Relaxed surfaces of KAl5Sb4Te2 (I-4m2)

Miller indices refer to the conventional cell with roughly a = 4.3 Å, c = 39.1 Å. A slab's termination, or an adsorbate's site, needn't be the most stable one. Unless it was free, the lattice is the bulk crystal's, which may come from another functional.

A (001) slab (5 Al, 1 K, 4 Sb and 2 Te atoms), relaxed in r2SCAN+rVV10 with the first 6 atoms held:
12
Lattice="4.3094 0 0 0 4.3094 0 0 0 33.2009" pbc="T T F"
Al 2.155 2.155 12.451
Sb 2.155 0 14.005
Al 0 0 15.56
Sb 0 2.155 17.114
Al 2.155 2.155 18.668
Sb 2.155 0 20.222
Te 2.155 0 7.803
Al 0 0 9.317
Sb 0 2.155 10.92
Al 0 0 21.746
Te 0 2.155 23.373
K 2.155 0 25.04
